Relaxed structures: LiScTi2O6

In LiScTi2O6, a fraction x of the Ti atoms was replaced by Ru. Every composition used one cell of 20 atoms with 4 of these sites, and the atoms and the lattice relaxed.

LiScTi2O6 (Pmc21), relaxed in PBEsol (VASP):
{"group": "Pmc2_1", "cell": {"a": 7.443, "b": 5.073, "c": 5.341}, "sites": [["Li", "2a", 0, 0.2096, 0.009], ["O", "2a", 0, 0.1535, 0.6162], ["O", "2b", 0.5, 0.3781, 0.6744], ["O", "4c", 0.2151, 0.4132, 0.9516], ["O", "4c", 0.3257, 0.0573, 0.3324], ["Sc", "2b", 0.5, 0.2287, 0.0473], ["Ti", "4c", 0.2419, 0.2673, 0.6015]]}

Li2Sc2Ti3RuO12 (P1), spin-polarized, relaxed in PBEsol (VASP):
20
Lattice="7.4841 -0.0012 0.0026 -0.0008 5.0676 0.023 0.0018 0.0242 5.3355" pbc="T T T"
Li 7.476 1.112 0.185
Sc 3.769 1.173 0.276
Ti 1.78 3.719 0.631
Ti 5.673 3.716 0.563
O 7.464 4.305 0.611
O 3.742 3.156 0.931
O 2.437 0.29 1.701
O 5.045 0.296 1.758
O 1.581 2.975 2.397
O 5.869 2.978 2.411
Li 7.474 3.971 2.795
Sc 3.755 3.94 2.912
O 7.48 0.784 3.22
Ti 5.73 1.331 3.222
Ru 1.885 1.31 3.318
O 3.743 1.953 3.604
O 2.427 4.789 4.425
O 5.041 4.811 4.443
O 1.568 2.149 5.068
O 5.879 2.127 5.069

LiScTiRuO6 (P21), spin-polarized, relaxed in PBEsol (VASP):
{"group": "P2_1", "cell": {"a": 5.054, "b": 5.311, "c": 7.469, "beta": 90.06}, "sites": [["Li", "2a", 0.2418, 0.1266, 0.9982], ["O", "2a", 0.0582, 0.3072, 0.3245], ["O", "2a", 0.0604, 0.3154, 0.6757], ["O", "2a", 0.1433, 0.5678, 0.0034], ["O", "2a", 0.3855, 0.6669, 0.5011], ["O", "2a", 0.4139, 0.9366, 0.7967], ["O", "2a", 0.4212, 0.9372, 0.2004], ["Ru", "2a", 0.2571, 0.6127, 0.2501], ["Sc", "2a", 0.2257, 0.0377, 0.5028], ["Ti", "2a", 0.2587, 0.61, 0.7725]]}

Li2Sc2TiRu3O12 (P1), spin-polarized, relaxed in PBEsol (VASP) (doubtful):
20
Lattice="7.4223 0.0052 -0.0034 0.0035 5.0408 0.0084 -0.0024 0.0088 5.3315" pbc="T T T"
Sc 3.678 1.144 0.216
O 7.421 4.375 0.308
Ti 1.686 3.727 0.601
Ru 5.6 3.723 0.598
Li 7.418 1.221 0.697
O 3.713 3.092 0.916
O 2.404 0.299 1.641
O 5.026 0.33 1.615
O 6.015 2.929 2.284
O 1.502 2.991 2.35
Sc 3.643 3.942 2.861
O 0.023 0.674 3.019
Ru 1.8 1.288 3.273
Ru 5.66 1.316 3.252
Li 7.42 3.8 3.429
O 3.715 1.975 3.574
O 5.007 4.721 4.285
O 2.408 4.75 4.375
O 1.499 2.125 5.028
O 6.021 2.123 4.966

LiScRu2O6 (Pmc21), relaxed in PBEsol (VASP):
{"group": "Pmc2_1", "cell": {"a": 7.362, "b": 5.026, "c": 5.333}, "sites": [["Li", "2a", 0, 0.2411, 0.1535], ["O", "2a", 0, 0.1192, 0.5372], ["O", "2b", 0.5, 0.3948, 0.6783], ["O", "4c", 0.1864, 0.4177, 0.9333], ["O", "4c", 0.3228, 0.0618, 0.3077], ["Ru", "4c", 0.2353, 0.2618, 0.6138], ["Sc", "2b", 0.5, 0.2191, 0.0396]]}
